Relaxed structures: Fm-3m Pd(100) on Fm-3m HfN(100)

5 cells of Pd(100) on 4 of HfN(100), with [031] along [011]; the film is strained by +3.6% and +3.6% in the plane and −5.7% along its normal. The learned potential PET-MAD placed the film on the substrate, for up to three pairs of terminations. DFT then relaxed up to 6 Å on each side of the interface, with the rest of the substrate held and the rest of the film rigid, and the same atoms of each slab alone.

The interface (Hf24N24Pd30), relaxed in r2SCAN+rVV10:
78
Lattice="6.3839 0 0 0 6.3839 0 0 0 38.4" pbc="T T F"
N 0.007 0 7.699
N 3.199 0 7.699
N 0.007 3.192 7.699
N 3.199 3.192 7.699
Hf 1.601 1.596 7.9
Hf 4.793 1.596 7.9
Hf 1.601 4.788 7.9
Hf 4.793 4.788 7.9
N 1.6 1.595 10.038
N 4.792 1.595 10.038
N 1.6 4.787 10.038
N 4.792 4.787 10.038
Hf 0.002 3.191 10.059
Hf 3.194 3.191 10.059
Hf 0.002 6.383 10.059
Hf 3.194 6.383 10.059
N 0 0 12.311
N 3.192 0 12.311
Hf 1.596 1.596 12.311
Hf 4.788 1.596 12.311
N 0 3.192 12.311
N 3.192 3.192 12.311
Hf 1.596 4.788 12.311
Hf 4.788 4.788 12.311
N 1.595 1.596 14.532
N 4.787 1.596 14.521
N 4.787 4.789 14.533
Hf 3.191 0.004 14.586
Hf 6.379 0.001 14.586
Hf 3.194 3.192 14.586
Hf 6.382 3.189 14.586
N 1.595 4.788 14.557
Hf 1.593 1.597 16.814
Hf 4.786 1.597 16.807
Hf 1.593 4.788 16.837
Hf 4.786 4.788 16.814
N 0.002 3.194 16.931
N 3.188 3.197 16.929
N -0.001 6.38 16.929
N 3.185 6.383 16.928
N 4.784 1.597 18.938
N 1.593 1.595 18.977
N 1.594 4.787 19.024
N 4.785 4.79 18.977
Hf 3.15 0.073 19.314
Hf 0.037 3.12 19.32
Hf 3.262 3.233 19.316
Hf 6.309 6.345 19.318
Pd 1.57 4.807 21.249
Pd 0.285 1.053 21.607
Pd 2.846 2.171 21.604
Pd 5.319 3.522 21.6
Pd 4.201 6.084 21.611
Pd 2.193 0.266 23.421
Pd 0.942 2.958 23.421
Pd 3.414 4.176 23.422
Pd 6.107 5.427 23.421
Pd 4.758 1.615 23.462
Pd 0.298 0.984 25.262
Pd 2.835 2.239 25.263
Pd 5.388 3.535 25.264
Pd 1.568 4.804 25.318
Pd 4.132 6.073 25.261
Pd 2.206 0.335 27.084
Pd 4.759 1.612 27.084
Pd 0.929 2.889 27.084
Pd 3.482 4.165 27.084
Pd 6.036 5.442 27.084
Pd 0.29 0.974 28.901
Pd 2.844 2.251 28.901
Pd 5.398 3.528 28.901
Pd 1.567 4.804 28.901
Pd 4.121 6.081 28.901
Pd 2.205 0.336 30.708
Pd 4.759 1.613 30.708
Pd 0.928 2.89 30.708
Pd 3.482 4.166 30.708
Pd 6.036 5.443 30.708

The strained slab of Fm-3m Pd(100) alone (Pd30), relaxed in r2SCAN+rVV10:
30
Lattice="6.3839 0 0 0 6.3839 0 0 0 22.4" pbc="T T F"
Pd 0.286 0.974 6.685
Pd 2.841 2.249 6.685
Pd 5.393 3.526 6.685
Pd 1.563 4.804 6.685
Pd 4.118 6.081 6.684
Pd 2.202 0.334 8.495
Pd 4.755 1.611 8.497
Pd 0.925 2.888 8.496
Pd 3.478 4.165 8.495
Pd 6.032 5.441 8.495
Pd 0.286 0.972 10.302
Pd 2.84 2.248 10.302
Pd 5.393 3.526 10.302
Pd 1.563 4.802 10.302
Pd 4.117 6.079 10.302
Pd 2.202 0.333 12.111
Pd 4.755 1.61 12.111
Pd 0.925 2.886 12.111
Pd 3.478 4.163 12.111
Pd 6.032 5.44 12.111
Pd 0.286 0.972 13.927
Pd 2.84 2.249 13.927
Pd 5.394 3.526 13.927
Pd 1.563 4.802 13.927
Pd 4.117 6.079 13.927
Pd 2.201 0.334 15.735
Pd 4.755 1.611 15.735
Pd 0.924 2.888 15.735
Pd 3.478 4.164 15.735
Pd 6.032 5.441 15.735
